Relaxed structures from a DFT study of these cases:
- a C dangling bond (backed by three Si, a C adatom over a second-layer C) with added F near the interface of SiO2 on the polar faces of 4H-SiC
- a C dangling bond (backed by three Si, a C adatom over a second-layer C) near the interface of SiO2 on the polar faces of 4H-SiC

They can include metastable forms and reference structures, such as a clean host or a free molecule. Learned potentials proposed many of the starting structures, and made any amorphous part.

A periodic cell (C91FH8O63Si120, charge -1), relaxed in r2SCAN:
283
Lattice="11.0972 0 0 -0.4268 11.089 0 -0.8096 0.6209 25.9901" pbc="T T T"
C 4.064 4.65 0.463
C 4.927 1.643 0.596
C 3.172 7.629 0.595
C 10.833 0.106 0.709
C 7.959 1.043 0.682
C 1.878 2.389 0.705
C 7.04 3.907 0.727
C 0.972 5.305 0.707
C 6.165 6.865 0.66
C 8.286 9.014 0.65
C 5.303 9.816 0.733
C 2.311 10.562 0.707
C 10.013 3.054 0.756
C 9.187 6.067 0.793
C 0.181 8.286 0.767
Si 2.755 5.86 1.148
Si 3.621 2.917 1.174
Si 7.044 10.312 1.203
Si 1.437 0.662 1.31
Si 6.599 2.192 1.28
Si 5.741 5.136 1.265
Si 7.858 7.32 1.327
Si 4.883 8.085 1.293
Si 1.89 8.82 1.3
Si 9.982 9.496 1.343
Si 4.031 11.046 1.304
Si 0.604 3.581 1.36
Si 8.739 4.321 1.369
Si -0.223 6.587 1.419
Si 9.626 1.364 1.461
C 3.616 2.931 3.083
C 2.751 5.854 3.105
C 7.058 10.297 3.106
C 1.433 0.668 3.173
C 6.603 2.179 3.155
C 0.618 3.613 3.238
C 8.738 4.362 3.24
C 5.729 5.117 3.168
C 7.876 7.321 3.209
C 4.886 8.068 3.173
C 1.897 8.807 3.186
C 10.001 9.52 3.226
C 4.034 11.048 3.189
C 9.594 1.39 3.297
C -0.22 6.576 3.271
Si 6.236 0.447 3.726
Si 3.128 1.228 3.716
Si 5.306 3.387 3.806
Si 2.338 4.138 3.803
Si 7.438 5.597 3.843
Si 4.45 6.344 3.812
Si 1.496 7.079 3.842
Si 6.595 8.575 3.808
Si 3.6 9.282 3.79
Si 0.616 10.032 3.847
Si 0.201 1.898 3.896
Si 8.297 2.64 3.868
Si 10.446 4.848 3.882
Si 9.582 7.807 3.876
Si 8.729 10.75 3.872
C 6.256 0.43 5.562
C 3.105 1.233 5.554
C 5.308 3.374 5.713
C 2.344 4.138 5.72
C 7.44 5.596 5.733
C 4.456 6.359 5.72
C 1.5 7.094 5.739
C 6.592 8.568 5.711
C 3.61 9.315 5.693
C 0.621 10.036 5.745
C 0.194 1.897 5.775
C 8.294 2.636 5.751
C 10.446 4.854 5.759
C 9.584 7.81 5.758
C 8.724 10.753 5.758
Si 4.048 11.099 5.83
Si 1.489 0.67 6.378
Si 9.573 1.396 6.384
Si 6.581 2.127 6.362
Si 3.606 2.884 6.368
Si 0.642 3.628 6.382
Si 8.728 4.362 6.373
Si 5.725 5.108 6.362
Si 2.764 5.856 6.388
Si -0.213 6.584 6.374
Si 7.863 7.328 6.364
Si 4.892 8.091 6.379
Si 1.913 8.827 6.396
Si 10.012 9.535 6.396
Si 7.005 10.281 6.374
F 4.587 0.556 7.3
C 8.729 4.354 8.247
C 5.723 5.1 8.245
C -0.213 6.581 8.247
C 7.858 7.331 8.24
C 1.505 0.663 8.282
C 9.573 1.387 8.257
C 6.567 2.108 8.265
C 3.617 2.865 8.292
C 0.646 3.622 8.261
C 2.76 5.846 8.285
C 4.886 8.075 8.277
C 1.917 8.811 8.289
C 10.015 9.536 8.28
C 6.992 10.282 8.278
Si 6.989 3.838 8.85
Si 9.159 6.11 8.838
Si 7.86 0.911 8.936
Si 1.919 2.39 8.946
Si 10.038 3.102 8.86
Si 4.025 4.595 8.931
Si 1.054 5.342 8.921
Si 6.156 6.823 8.904
Si 3.191 7.575 8.945
Si 0.205 8.3 8.916
Si 8.293 9.053 8.91
Si -0.655 11.271 8.914
Si 4.884 1.658 9.109
Si 5.34 9.747 9.087
Si 2.296 10.508 9.08
C 4.031 10.971 9.303
C 10.047 3.09 10.724
C 6.995 3.838 10.705
C 9.159 6.107 10.687
C 4.025 4.619 10.844
C 1.049 5.336 10.833
C 6.169 6.794 10.804
C 0.186 8.269 10.808
C 8.32 9.035 10.81
C -0.694 11.28 10.812
C 7.859 0.91 10.859
C 1.907 2.397 10.864
C 3.193 7.577 10.86
C 4.899 1.763 11.016
C 5.426 9.664 10.974
C 2.163 10.479 10.952
Si 8.73 4.348 11.126
Si 4.014 10.97 11.258
Si 5.769 5.07 11.412
Si -0.265 6.549 11.414
Si 7.88 7.292 11.405
Si 10.024 9.536 11.415
Si 1.426 0.672 11.488
Si 9.568 1.421 11.473
Si 6.61 2.174 11.524
Si 0.603 3.612 11.477
Si 2.761 5.85 11.48
Si 4.923 8.018 11.543
Si 1.863 8.776 11.5
Si 7.056 10.25 11.517
Si 3.595 2.922 11.573
C 8.735 4.328 12.854
C 1.456 0.685 13.336
C 5.809 5.064 13.305
C -0.29 6.526 13.32
C 7.899 7.265 13.309
C 10.018 9.556 13.293
C 0.559 3.625 13.441
C 2.775 5.846 13.394
C 1.865 8.766 13.368
C 7.041 10.275 13.396
C 4.013 10.961 13.413
C 9.585 1.452 13.467
C 6.634 2.167 13.451
C 3.568 2.922 13.525
C 4.916 8.025 13.476
Si 7.633 5.431 13.824
Si 8.355 2.873 13.927
Si 10.191 4.791 13.877
Si 1.412 7.051 13.949
Si 9.596 7.81 13.869
Si 0.616 10.039 13.932
Si 6.142 0.403 13.984
Si 3.176 1.119 13.986
Si 0.219 1.878 14.043
Si 5.345 3.394 14.004
Si 4.545 6.28 13.968
Si 6.662 8.519 14.006
Si 8.736 10.778 13.977
Si 2.242 4.184 14.08
Si 3.559 9.227 14.059
C 8.725 4.413 15.179
H 1.231 7.078 15.397
O 9.549 7.939 15.507
O 6.05 0.405 15.614
O 2.957 1.026 15.633
O 5.513 3.603 15.644
O 4.768 6.131 15.604
O 7.004 8.55 15.645
O 0.657 10.213 15.585
O 8.762 10.517 15.614
O 0.418 1.672 15.715
O 1.984 4.475 15.702
O 3.321 8.933 15.692
Si 8.503 9.003 16.16
Si 1.532 0.551 16.251
H 8.709 4.465 16.265
Si 5.175 4.887 16.564
H 10.409 1.727 17.113
Si 2.395 5.121 17.131
Si 3.081 8.234 17.137
Si 6.217 0.739 17.16
O 2.444 6.736 17.156
O 7.444 1.781 17.32
O 3.871 4.544 17.463
O 6.264 5.264 17.697
O 8.768 8.955 17.734
O 4.889 1.455 17.778
O 4.546 8.165 17.814
O 6.08 10.409 17.912
O 1.231 11.507 17.859
O 10.014 1.53 17.978
O 2.099 9.094 18.105
Si 8.599 2.151 18.383
O 1.485 4.562 18.354
O 8.715 3.772 18.531
O 8.944 6.477 18.715
Si 5.576 9.06 18.657
Si 8.389 7.984 18.959
Si 1.478 10.321 18.955
O 6.779 8.064 19.077
Si 4.556 2.205 19.174
O 2.99 2.582 19.315
Si 5.877 5.029 19.29
O 5.481 3.475 19.47
Si 8.696 5.072 19.494
Si 1.878 3.685 19.668
O 0.056 10.011 19.651
O 8.14 1.453 19.775
H 4.833 5.929 19.773
O 4.839 9.535 20.005
O 0.527 2.978 20.222
O 7.229 5.223 20.166
O 2.491 10.66 20.202
O 4.964 1.147 20.32
O 9.046 8.577 20.301
O 9.806 4.869 20.646
Si 4.047 10.748 20.689
Si 10.086 9.696 20.816
O 2.428 4.646 20.886
Si 8.659 1.168 21.269
Si -0.523 3.6 21.3
O 9.248 10.993 21.304
O 9.504 2.48 21.726
O 1.037 6.705 21.733
O -0.228 9.046 22.08
O 7.345 0.925 22.204
Si 1.639 5.257 22.166
O 4.513 10.65 22.241
O 0.4 4.228 22.503
Si 0.189 7.647 22.741
Si 5.619 11.521 23.059
O 9.956 6.811 23.184
O 2.523 5.541 23.492
O 5.223 1.584 23.807
O 1.139 7.912 24.031
O 8.837 4.469 24.071
O 4.083 3.709 24.177
O 3.936 8.179 24.239
O 6.676 8.248 24.224
O 2.618 1.579 24.314
O 9.78 2.044 24.287
O 5.085 5.991 24.268
O 2.382 10.11 24.291
O 8.705 10.377 24.276
O 6.161 10.658 24.302
O -0.007 11.236 24.288
Si 9.588 5.887 24.451
Si 3.678 5.191 24.575
Si 4.063 2.214 24.708
Si 2.441 8.559 24.738
Si 5.326 7.513 24.782
Si 7.323 9.663 24.794
Si 9.625 11.626 24.841
Si 1.494 11.316 24.856
Si 8.807 3.13 25.015
O 7.457 2.147 25.277
O -0.097 5.677 25.265
O 8.54 6.767 25.332
H 0.973 3.039 25.601
H 6.275 4.548 25.623
H 4.451 10.438 25.632
H -0.658 8.851 25.662

A periodic cell (C91FH8O63Si120, charge +1), relaxed in r2SCAN:
283
Lattice="11.0972 0 0 -0.4268 11.089 0 -0.8096 0.6209 25.9901" pbc="T T T"
C 4.043 4.659 0.483
C 4.911 1.651 0.628
C 3.153 7.647 0.617
C 10.822 0.128 0.74
C 7.936 1.058 0.722
C 1.862 2.403 0.729
C 0.952 5.321 0.711
C 6.139 6.882 0.692
C 8.256 9.044 0.694
C 2.295 10.58 0.739
C 9.989 3.067 0.77
C 7.011 3.907 0.768
C 9.165 6.084 0.803
C 0.165 8.309 0.793
C 5.282 9.834 0.776
Si 2.735 5.875 1.148
Si 3.604 2.925 1.195
Si 1.428 0.681 1.341
Si 6.572 2.191 1.33
Si 5.717 5.149 1.277
Si 7.835 7.338 1.34
Si 4.858 8.103 1.321
Si 1.878 8.84 1.325
Si 7.012 10.338 1.254
Si 4.01 11.063 1.342
Si 0.582 3.598 1.358
Si 8.717 4.334 1.374
Si -0.243 6.604 1.419
Si 9.962 9.518 1.361
Si 9.608 1.381 1.474
C 3.595 2.934 3.122
C 2.733 5.869 3.111
C 1.427 0.691 3.22
C 6.57 2.166 3.224
C 0.595 3.63 3.242
C 5.71 5.129 3.186
C 7.859 7.334 3.229
C 4.861 8.091 3.214
C 1.888 8.829 3.222
C 9.98 9.539 3.249
C 7.011 10.326 3.187
C 4.005 11.062 3.233
C 9.572 1.403 3.314
C 8.715 4.372 3.252
C -0.237 6.591 3.278
Si 6.15 0.445 3.844
Si 3.133 1.227 3.783
Si 5.285 3.403 3.817
Si 2.315 4.155 3.794
Si 7.421 5.608 3.842
Si 4.431 6.357 3.812
Si 1.48 7.095 3.836
Si 6.577 8.583 3.828
Si 0.176 1.92 3.892
Si 8.273 2.649 3.874
Si 10.425 4.864 3.875
Si 9.566 7.821 3.876
Si 3.589 9.324 3.854
Si 0.599 10.05 3.856
Si 8.704 10.767 3.886
C 3.091 1.261 5.661
C 5.287 3.388 5.728
C 2.313 4.168 5.714
C 7.43 5.602 5.742
C 4.445 6.357 5.728
C 1.485 7.103 5.74
C 6.589 8.566 5.739
C 6.135 0.426 5.763
C 0.151 1.929 5.773
C 8.267 2.644 5.762
C 10.423 4.871 5.76
C 9.578 7.821 5.765
C 3.604 9.339 5.775
C 0.608 10.056 5.76
C 8.7 10.766 5.778
Si 3.927 11.143 6.228
Si 3.573 2.942 6.349
Si 1.421 0.71 6.367
Si 9.543 1.41 6.38
Si 6.562 2.147 6.369
Si 0.615 3.654 6.367
Si 8.715 4.368 6.366
Si 5.722 5.109 6.351
Si 2.749 5.874 6.375
Si -0.22 6.595 6.364
Si 7.868 7.325 6.363
Si 4.9 8.066 6.38
Si 1.9 8.825 6.38
Si 10.004 9.544 6.387
Si 6.999 10.268 6.397
C 4.077 0.32 8.093
C 8.734 4.346 8.25
C 5.745 5.034 8.24
C -0.193 6.59 8.246
C 7.9 7.299 8.249
C 1.369 0.734 8.268
C 9.534 1.395 8.26
C 6.571 2.089 8.262
C 3.565 2.943 8.262
C 0.625 3.652 8.252
C 2.763 5.869 8.28
C 4.986 7.899 8.297
C 1.948 8.829 8.278
C 10.059 9.532 8.278
F 4.493 10.173 8.341
C 7.11 10.223 8.311
Si 7.013 3.814 8.848
Si 9.195 6.093 8.838
Si 7.866 0.89 8.946
Si 4.857 1.781 8.95
Si 1.873 2.435 8.923
Si 10.032 3.104 8.856
Si 4.027 4.633 8.92
Si 1.061 5.357 8.915
Si 6.232 6.694 8.907
Si 3.23 7.567 8.941
Si 0.237 8.298 8.906
Si 8.4 8.998 8.919
Si 2.161 10.596 8.904
Si 10.382 11.283 8.913
Si 5.703 9.394 9.12
C 10.065 3.08 10.72
C 7.006 3.821 10.7
C 9.191 6.099 10.689
C 1.916 2.407 10.83
C 4.055 4.599 10.83
C 1.072 5.336 10.827
C 6.205 6.787 10.81
C 3.225 7.561 10.843
C 0.223 8.285 10.797
C 8.335 9.016 10.819
C 2.343 10.525 10.777
C -0.659 11.264 10.807
C 7.892 0.898 10.853
C 4.895 1.641 10.859
C 5.383 9.722 10.889
Si 8.752 4.337 11.125
Si 1.483 0.676 11.42
Si 5.793 5.058 11.419
Si -0.233 6.55 11.417
Si 7.917 7.268 11.424
Si 1.922 8.792 11.428
Si 10.048 9.529 11.422
Si 9.604 1.416 11.479
Si 6.625 2.145 11.476
Si 3.607 2.893 11.514
Si 0.615 3.617 11.471
Si 2.782 5.831 11.475
Si 4.932 8.002 11.529
Si 7.083 10.259 11.509
Si 4.047 10.979 11.457
C 8.756 4.322 12.849
C 1.497 0.664 13.271
C 5.834 5.056 13.296
C -0.262 6.521 13.318
C 7.927 7.251 13.317
C 1.904 8.788 13.299
C 10.042 9.544 13.288
C 6.637 2.156 13.403
C 0.583 3.614 13.42
C 2.804 5.844 13.377
C 4.947 8.025 13.448
C 7.055 10.26 13.376
C 4.046 10.957 13.382
C 9.606 1.438 13.454
C 3.6 2.904 13.47
Si 7.656 5.418 13.832
Si 8.376 2.863 13.911
Si 10.215 4.779 13.876
Si 1.444 7.063 13.914
Si 9.623 7.801 13.882
Si 0.643 10.033 13.904
Si 6.187 0.408 13.987
Si 3.186 1.127 13.965
Si 0.25 1.863 14.012
Si 5.364 3.39 13.99
Si 4.573 6.27 13.961
Si 6.692 8.503 14.01
Si 8.763 10.765 13.972
Si 2.262 4.181 14.062
Si 3.577 9.197 14.052
C 8.739 4.39 15.176
H 1.285 7.151 15.36
O 9.57 7.937 15.51
O 0.695 10.203 15.546
O 6.041 0.412 15.596
O 2.99 0.999 15.594
O 5.519 3.596 15.62
O 4.808 6.133 15.584
O 7.022 8.548 15.636
O 8.771 10.508 15.6
O 0.466 1.653 15.667
O 2.004 4.466 15.673
O 3.339 8.927 15.664
Si 1.562 0.533 16.24
Si 8.52 8.998 16.173
H 8.721 4.429 16.261
Si 5.194 4.881 16.556
H 10.422 1.754 17.128
Si 2.404 5.113 17.12
O 2.455 6.729 17.105
Si 3.089 8.228 17.131
Si 6.224 0.733 17.161
O 7.457 1.766 17.301
O 3.881 4.538 17.43
O 6.283 5.253 17.68
O 8.783 8.953 17.737
O 4.892 1.446 17.763
O 4.554 8.163 17.794
O 1.25 11.495 17.837
O 6.088 10.391 17.876
O 10.016 1.508 17.969
O 2.093 9.089 18.072
O 1.496 4.557 18.335
Si 8.604 2.14 18.384
O 8.725 3.762 18.51
Si 5.588 9.051 18.65
O 8.955 6.467 18.698
Si 8.403 7.97 18.962
Si 1.482 10.309 18.952
O 6.79 8.052 19.055
Si 4.56 2.199 19.168
O 2.998 2.587 19.296
Si 5.894 5.02 19.282
O 5.495 3.465 19.44
Si 8.712 5.061 19.483
O 0.058 10.011 19.641
Si 1.882 3.685 19.666
H 4.844 5.92 19.748
O 8.137 1.445 19.771
O 4.855 9.534 19.99
O 0.533 2.97 20.209
O 7.244 5.213 20.152
O 2.504 10.643 20.183
O 4.968 1.14 20.308
O 9.06 8.563 20.3
O 9.819 4.856 20.633
Si 4.057 10.741 20.684
Si 10.091 9.692 20.817
O 2.425 4.652 20.878
Si 8.654 1.161 21.271
Si -0.516 3.587 21.296
O 9.239 10.981 21.297
O 9.51 2.469 21.721
O 1.035 6.703 21.747
O -0.219 9.049 22.08
O 7.34 0.925 22.21
Si 1.636 5.253 22.169
O 4.517 10.643 22.236
O 0.403 4.216 22.499
Si 0.186 7.649 22.75
Si 5.609 11.525 23.064
O 9.948 6.818 23.192
O 2.52 5.527 23.499
O 5.197 1.581 23.806
O 1.13 7.919 24.047
O 8.806 4.484 24.09
O 4.107 3.72 24.217
O 9.736 2.052 24.304
O 5.073 6.01 24.301
O 3.921 8.202 24.263
O 6.663 8.266 24.27
O 2.364 10.133 24.318
O 8.692 10.386 24.319
O 6.143 10.678 24.323
O -0.022 11.263 24.317
O 2.602 1.605 24.35
Si 9.569 5.899 24.457
Si 3.67 5.197 24.589
Si 4.06 2.22 24.728
Si 5.307 7.534 24.808
Si 2.425 8.579 24.753
Si 7.3 9.687 24.828
Si 1.479 11.339 24.881
Si 9.607 11.644 24.865
Si 8.77 3.143 25.029
O 7.416 2.162 25.314
O -0.115 5.678 25.274
O 8.534 6.789 25.347
H 0.965 3.041 25.624
H 6.232 4.515 25.663
H -0.663 8.884 25.687
H 4.44 10.463 25.673

A periodic cell (C91FH8O63Si120, charge +1), relaxed in r2SCAN:
283
Lattice="11.0972 0 0 -0.4268 11.089 0 -0.8096 0.6209 25.9901" pbc="T T T"
C 4.054 4.606 0.485
C 4.925 1.607 0.634
C 3.164 7.597 0.613
C 7.956 1.008 0.723
C 1.879 2.353 0.743
C 7.032 3.854 0.75
C 0.961 5.272 0.7
C 6.153 6.834 0.684
C 8.271 8.998 0.691
C 2.313 10.532 0.746
C 10.845 0.084 0.751
C 10.005 3.02 0.77
C 9.176 6.038 0.8
C 0.178 8.262 0.794
C 5.298 9.787 0.774
Si 2.74 5.821 1.134
Si 3.619 2.87 1.211
Si 6.591 2.143 1.327
Si 5.738 5.094 1.256
Si 7.847 7.293 1.335
Si 4.87 8.054 1.313
Si 1.892 8.791 1.327
Si 7.029 10.291 1.255
Si 4.028 11.015 1.347
Si 1.453 0.632 1.362
Si 0.596 3.55 1.359
Si 8.732 4.287 1.369
Si -0.232 6.557 1.415
Si 9.977 9.473 1.363
Si 9.627 1.335 1.479
C 3.612 2.866 3.146
C 2.727 5.805 3.085
C 1.463 0.64 3.249
C 6.592 2.118 3.221
C 0.605 3.578 3.242
C 8.728 4.328 3.248
C 5.731 5.067 3.156
C 7.869 7.292 3.225
C 4.868 8.032 3.209
C 1.9 8.779 3.224
C 7.027 10.28 3.186
C 4.031 11.006 3.235
C 9.594 1.358 3.321
C -0.23 6.545 3.274
C 9.993 9.495 3.252
Si 4.43 6.272 3.748
Si 6.167 0.401 3.849
Si 3.178 1.149 3.842
Si 5.304 3.349 3.815
Si 2.325 4.089 3.79
Si 7.43 5.565 3.832
Si 1.489 7.044 3.827
Si 6.586 8.541 3.819
Si 0.203 1.866 3.903
Si 8.293 2.606 3.875
Si 10.437 4.817 3.873
Si 9.576 7.778 3.874
Si 3.6 9.28 3.853
Si 0.613 10 3.869
Si 8.719 10.723 3.889
C 4.419 6.221 5.627
C 5.308 3.337 5.725
C 2.318 4.081 5.705
C 7.431 5.573 5.734
C 1.488 7.05 5.733
C 6.569 8.531 5.744
C 6.171 0.4 5.754
C 3.18 1.145 5.755
C 0.194 1.868 5.783
C 8.295 2.615 5.765
C 10.436 4.831 5.759
C 9.577 7.789 5.764
C 3.62 9.268 5.774
C 0.62 10.006 5.772
C 8.712 10.73 5.781
Si 4.853 7.908 6.204
Si 5.724 5.057 6.325
Si 2.729 5.788 6.343
Si 1.478 0.647 6.398
Si 9.577 1.379 6.377
Si 6.589 2.121 6.374
Si 3.601 2.874 6.368
Si 0.622 3.6 6.368
Si 8.725 4.347 6.364
Si -0.223 6.562 6.361
Si 7.86 7.306 6.353
Si 1.908 8.776 6.381
Si 10.006 9.514 6.396
Si 7.001 10.265 6.397
Si 4.047 11.027 6.398
C 4.767 7.542 8.069
C 8.733 4.373 8.248
C 5.717 5.06 8.223
C -0.213 6.589 8.244
C 7.856 7.349 8.238
C 1.487 0.668 8.294
C 9.607 1.415 8.255
C 6.597 2.146 8.269
C 3.584 2.932 8.273
C 0.624 3.613 8.251
C 2.687 5.765 8.253
C 1.94 8.8 8.279
F 4.814 9.034 8.309
C 10.013 9.54 8.287
C 7.069 10.359 8.313
C 4.027 11.205 8.32
Si 7.009 3.859 8.842
Si 9.169 6.13 8.833
Si 7.939 0.992 8.932
Si 1.899 2.409 8.929
Si 10.042 3.121 8.857
Si 4.007 4.614 8.918
Si 1.012 5.315 8.91
Si 6.22 6.728 8.895
Si 3.078 7.435 8.905
Si 0.205 8.312 8.906
Si 8.3 9.066 8.933
Si 2.355 10.553 8.939
Si -0.653 11.275 8.918
Si 4.863 1.788 8.958
Si 5.436 10.312 9.121
C 10.056 3.121 10.721
C 6.991 3.882 10.695
C 9.167 6.146 10.682
C 7.894 0.966 10.848
C 1.911 2.433 10.838
C 4.037 4.639 10.826
C 1.052 5.362 10.823
C 6.173 6.859 10.775
C 3.201 7.587 10.797
C 0.202 8.318 10.797
C 8.301 9.074 10.822
C 2.342 10.552 10.824
C -0.661 11.298 10.812
C 4.885 1.707 10.891
C 5.336 9.877 10.889
Si 8.74 4.382 11.122
Si 1.478 0.703 11.431
Si 5.77 5.118 11.404
Si -0.252 6.585 11.412
Si 7.892 7.325 11.408
Si 4.909 8.096 11.444
Si 1.904 8.825 11.427
Si 10.027 9.568 11.42
Si 9.604 1.459 11.482
Si 6.615 2.207 11.483
Si 3.596 2.94 11.527
Si 0.607 3.645 11.475
Si 2.765 5.865 11.469
Si 7.064 10.328 11.506
Si 4.01 11.064 11.539
C 8.744 4.367 12.845
C 1.485 0.708 13.286
C 5.819 5.113 13.278
C -0.28 6.562 13.312
C 7.905 7.299 13.298
C 1.888 8.824 13.298
C 10.027 9.586 13.288
C 6.627 2.211 13.41
C 0.569 3.655 13.425
C 2.787 5.891 13.369
C 4.927 8.092 13.392
C 7.038 10.318 13.372
C 4.022 11.022 13.437
C 9.594 1.483 13.457
C 3.584 2.957 13.484
Si 7.641 5.467 13.82
Si 8.364 2.912 13.913
Si 10.201 4.823 13.874
Si 4.559 6.334 13.933
Si 1.426 7.104 13.913
Si 9.603 7.843 13.871
Si 0.63 10.074 13.907
Si 6.177 0.464 14.001
Si 3.164 1.186 14
Si 0.234 1.905 14.021
Si 5.351 3.448 13.988
Si 6.67 8.556 13.984
Si 3.562 9.246 14.048
Si 8.748 10.808 13.973
Si 2.247 4.23 14.065
C 8.724 4.441 15.172
H 1.265 7.183 15.358
O 9.539 7.968 15.5
O 6.055 0.456 15.609
O 2.957 1.067 15.627
O 5.517 3.667 15.613
O 4.8 6.203 15.56
O 6.992 8.589 15.614
O 0.687 10.24 15.551
O 8.751 10.541 15.599
O 0.433 1.687 15.677
O 1.983 4.518 15.673
O 3.337 8.959 15.657
Si 8.49 9.029 16.164
Si 1.532 0.574 16.255
H 8.704 4.484 16.258
Si 5.185 4.956 16.543
H 10.406 1.788 17.131
Si 2.39 5.162 17.118
O 2.434 6.778 17.105
Si 3.084 8.269 17.127
Si 6.226 0.761 17.175
O 7.449 1.803 17.323
O 3.874 4.603 17.415
O 6.272 5.319 17.674
O 8.753 8.971 17.728
O 4.885 1.458 17.771
O 4.55 8.192 17.786
O 1.64 0.439 17.852
O 6.095 10.414 17.876
O 10.01 1.538 17.977
O 2.102 9.14 18.071
O 1.491 4.599 18.336
Si 8.6 2.167 18.402
O 8.718 3.789 18.526
Si 5.58 9.08 18.648
O 8.947 6.493 18.708
Si 8.386 7.995 18.962
Si 1.473 10.343 18.96
O 6.774 8.075 19.065
Si 4.552 2.231 19.164
O 2.988 2.617 19.274
Si 5.881 5.06 19.272
O 5.487 3.502 19.412
Si 8.701 5.09 19.496
Si 1.875 3.713 19.657
H 4.828 5.951 19.747
O 0.059 10.013 19.654
O 8.142 1.46 19.785
O 4.835 9.575 19.977
O 0.521 3.004 20.196
O 7.227 5.245 20.152
O 2.492 10.689 20.19
O 4.956 1.185 20.321
O 9.04 8.595 20.297
O 9.802 4.88 20.652
Si 4.048 10.78 20.684
Si 10.088 9.7 20.828
O 2.431 4.66 20.879
Si 8.664 1.173 21.284
Si -0.521 3.608 21.297
O 9.257 11 21.314
O 9.512 2.486 21.729
O 1.041 6.704 21.749
O -0.236 9.034 22.088
O 7.352 0.926 22.222
Si 1.644 5.255 22.172
O 4.517 10.662 22.231
O 0.407 4.222 22.5
Si 0.178 7.635 22.754
Si 5.624 11.512 23.071
O 9.948 6.788 23.192
O 2.528 5.522 23.503
O 5.227 1.559 23.84
O 8.817 4.437 24.088
O 1.122 7.9 24.053
O 4.079 3.677 24.203
O 9.768 2.008 24.307
O 5.083 5.96 24.304
O 3.928 8.149 24.257
O 6.673 8.223 24.265
O 2.39 10.091 24.324
O 8.705 10.349 24.324
O 6.155 10.632 24.308
O -0.005 11.206 24.326
O 2.614 1.556 24.355
Si 9.575 5.856 24.451
Si 3.672 5.157 24.588
Si 4.064 2.183 24.737
Si 5.318 7.487 24.802
Si 2.434 8.535 24.751
Si 7.311 9.645 24.823
Si 1.496 11.29 24.89
Si 9.628 11.6 24.873
Si 8.793 3.095 25.028
O 7.449 2.102 25.316
O -0.111 5.63 25.266
O 8.539 6.742 25.343
H 0.987 2.982 25.637
H 6.262 4.453 25.645
H -0.65 8.84 25.688
H 4.456 10.42 25.671
